Relaxed structures: Ag(001) on AlF3(11−20) (rhombohedral trifluoride structure)

The metal film is strained to fit the substrate, and the learned potential PET-MAD placed it. DFT then relaxed the substrate's upper half and the film's two nearest planes, with the rest of the film rigid.

The substrate's slab alone (16 Al and 48 F atoms), relaxed in r2SCAN+rVV10:
64
Lattice="-6.65 4.9942 0 -7.2175 -4.9942 0 0 0 29.7646" pbc="T T F"
F -6.466 -0.872 5.501
F -10.87 0.873 5.5
F -3.936 0.872 5.5
F -6.182 4.122 5.501
F -8.668 0 6.392
F -1.734 0 6.392
Al -6.921 -0.057 6.851
Al -10.415 0.057 6.85
Al -3.481 0.057 6.85
Al -6.637 4.937 6.851
F -12.135 0 7.477
F -5.201 0 7.477
F -7.426 -3.464 7.646
F -10.193 -1.53 7.646
F -3.259 -1.53 7.646
F -7.142 1.531 7.646
F -7.367 -1.031 8.249
F -9.968 1.031 8.248
F -3.035 1.031 8.248
F -7.083 3.963 8.249
F -5.343 -2.497 8.707
F -5.059 2.497 8.707
Al -10.549 -2.469 9.167
Al -7.069 -2.525 9.167
Al -3.616 -2.469 9.167
Al -6.786 2.47 9.167
F -8.809 -2.497 9.636
F -8.526 2.497 9.636
F -6.81 -3.998 10.129
F -10.808 -0.996 10.129
F -3.874 -0.996 10.129
F -6.526 0.996 10.129
F -6.693 -1.528 10.637
F -10.642 1.528 10.637
F -3.709 1.528 10.637
F -6.409 3.466 10.637
F -8.668 0 11.107
F -1.734 0 11.107
Al -10.405 0.032 11.578
Al -6.93 -0.032 11.578
Al -3.472 0.032 11.578
Al -6.646 4.962 11.578
F -12.134 0 12.027
F -5.201 0 12.027
F -7.51 -3.532 12.497
F -10.109 -1.462 12.498
F -3.175 -1.462 12.498
F -7.227 1.462 12.497
F -7.283 -0.965 13.104
F -10.052 0.965 13.104
F -3.118 0.965 13.104
F -6.999 4.029 13.104
F -5.342 -2.497 13.265
F -5.059 2.497 13.265
Al -7.062 -2.556 13.893
Al -10.556 -2.439 13.894
Al -3.623 -2.439 13.894
Al -6.779 2.438 13.893
F -8.809 -2.497 14.355
F -8.525 2.497 14.355
F -6.605 -3.382 15.238
F -11.014 -1.617 15.241
F -4.08 -1.617 15.241
F -6.322 1.612 15.238

The strained film alone (36 Ag atoms), relaxed in r2SCAN+rVV10:
36
Lattice="-6.65 4.9942 0 -7.2175 -4.9942 0 0 0 29.7646" pbc="T T F"
Ag -6.562 -4.33 17.204
Ag -8.779 -2.666 17.204
Ag -4.895 -2.111 17.204
Ag -10.996 -1.001 17.204
Ag -7.112 -0.446 17.204
Ag -3.228 0.109 17.204
Ag -9.329 1.219 17.204
Ag -5.445 1.774 17.204
Ag -7.662 3.438 17.204
Ag -6.837 -2.388 19.347
Ag -2.954 -1.833 19.347
Ag -9.054 -0.724 19.347
Ag -5.17 -0.169 19.347
Ag -1.287 0.386 19.347
Ag -11.271 0.941 19.347
Ag -7.387 1.496 19.347
Ag -3.503 2.051 19.347
Ag -5.72 3.716 19.347
Ag -6.561 -4.331 21.531
Ag -8.777 -2.666 21.531
Ag -4.894 -2.111 21.531
Ag -10.994 -1.001 21.531
Ag -7.11 -0.446 21.531
Ag -3.227 0.109 21.531
Ag -9.327 1.218 21.531
Ag -5.443 1.773 21.531
Ag -7.66 3.438 21.531
Ag -6.835 -2.388 23.569
Ag -2.952 -1.834 23.569
Ag -9.052 -0.724 23.569
Ag -5.169 -0.169 23.569
Ag -1.285 0.386 23.569
Ag -11.269 0.941 23.569
Ag -7.385 1.496 23.569
Ag -3.502 2.051 23.569
Ag -5.718 3.715 23.569
